Relaxed structures: In0.375Al0.625As/GaAs0.0625Sb0.9375 on InP(110)

Each layer is strained to the substrate's lattice, and an alloy is one quasirandom cell.

A superlattice of the two layers (Al20As34Ga32In12Sb30), relaxed in r2SCAN:
128
Lattice="8.3226 0 0 0 11.77 0 0 0 33.8943" pbc="T T T"
As 2.086 4.314 0.951
As 6.238 4.215 1.134
In 4.188 5.842 1.078
In 8.297 5.821 1.068
As 2.184 10.197 1.102
As 6.139 10.168 1.055
Al 4.18 11.633 1.117
In 8.307 11.648 1.066
As 4.266 1.271 3.136
In 2.118 2.791 3.063
As 8.321 7.495 3.081
Al 2.113 8.794 3.139
Al 6.218 8.788 3.102
As 8.226 1.385 3.219
Al 6.211 2.799 3.152
As 4.172 7.388 3.21
As 6.124 4.291 5.142
As 2.185 4.462 5.076
Al 4.191 5.86 5.14
In 8.281 5.853 5.127
As 6.245 10.223 5.121
As 2.081 10.279 5.14
Al 8.292 11.643 5.146
Al 4.194 11.628 5.154
As 8.224 1.375 7.082
In 2.113 2.805 7.097
Al 6.21 2.807 7.138
As 4.175 7.376 7.081
Al 2.112 8.798 7.141
Al 6.218 8.787 7.133
As 4.262 1.271 7.175
As 8.317 7.486 7.176
As 6.24 4.168 9.201
As 2.076 4.338 9.195
In 4.199 5.847 9.235
In 8.279 5.85 9.224
As 6.133 10.124 9.201
As 2.19 10.175 9.202
Al 4.192 11.631 9.207
In 8.295 11.638 9.243
As 4.265 1.258 11.245
In 2.117 2.794 11.281
Al 6.209 2.8 11.257
As 8.316 7.497 11.267
Al 2.113 8.804 11.263
Al 6.216 8.794 11.268
As 8.224 1.372 11.413
As 4.175 7.388 11.383
As 6.126 4.305 13.226
As 2.185 4.474 13.277
In 8.281 5.845 13.306
Al 4.19 5.867 13.326
As 6.242 10.218 13.283
As 2.082 10.273 13.265
Al 4.192 11.628 13.283
Al 8.291 11.632 13.356
As 4.257 1.348 15.244
Al 6.228 2.819 15.196
Al 2.093 8.774 15.24
As 8.225 1.376 15.309
In 2.092 2.828 15.292
As 4.169 7.362 15.309
Al 6.233 8.767 15.276
As 8.32 7.45 15.382
Ga 4.179 0.089 17.35
Sb 6.262 4.396 17.347
Ga 4.182 5.979 17.361
Ga 8.298 6.024 17.368
Sb 6.255 10.322 17.436
Sb 2.065 10.358 17.386
Ga 8.302 0.167 17.467
Sb 2.057 4.483 17.509
Sb 4.159 1.532 19.55
As 8.317 1.529 19.564
Ga 1.979 2.973 19.646
Ga 6.335 2.984 19.577
Sb 4.167 7.397 19.573
Sb 8.315 7.403 19.6
Ga 2.082 8.936 19.586
Ga 6.238 8.936 19.642
Ga 0.001 0.187 21.663
Ga 4.156 0.12 21.761
Sb 2.063 4.431 21.821
Sb 6.259 4.432 21.778
Ga 0.001 5.984 21.793
Ga 4.16 5.956 21.755
Sb 2.063 10.378 21.77
Sb 6.256 10.393 21.799
Sb 0.001 1.504 23.97
Sb 4.16 1.518 23.984
Ga 2.072 3.038 24.023
Ga 6.25 3.04 23.999
Sb 4.161 7.416 23.959
Sb 8.32 7.418 23.979
Ga 2.067 8.966 23.995
Ga 6.253 8.965 24.005
Ga 4.162 0.1 26.192
Sb 2.065 4.449 26.214
Sb 6.258 4.438 26.216
Ga 4.165 5.969 26.162
Ga 8.319 5.993 26.167
Sb 2.064 10.368 26.227
Sb 6.259 10.369 26.226
Ga 8.322 0.172 26.26
As 0.001 1.539 28.333
Sb 4.164 7.399 28.347
Sb 4.16 1.533 28.383
Ga 1.985 2.972 28.386
Ga 6.338 2.972 28.416
Sb 8.32 7.397 28.37
Ga 2.081 8.928 28.424
Ga 6.241 8.93 28.416
Ga 0.003 0.191 30.4
Ga 4.164 5.928 30.497
Ga 4.158 0.119 30.579
Sb 2.064 4.415 30.583
Sb 6.26 4.408 30.641
Ga -0.001 5.979 30.561
Sb 2.061 10.382 30.609
Sb 6.261 10.396 30.583
Sb 0.003 1.499 32.684
Sb 4.17 7.407 32.664
Sb 8.319 7.446 32.72
Sb 4.163 1.434 32.849
Ga 2.099 3.012 32.801
Ga 6.232 8.972 32.805
Ga 6.231 3.007 32.891
Ga 2.096 8.968 32.856
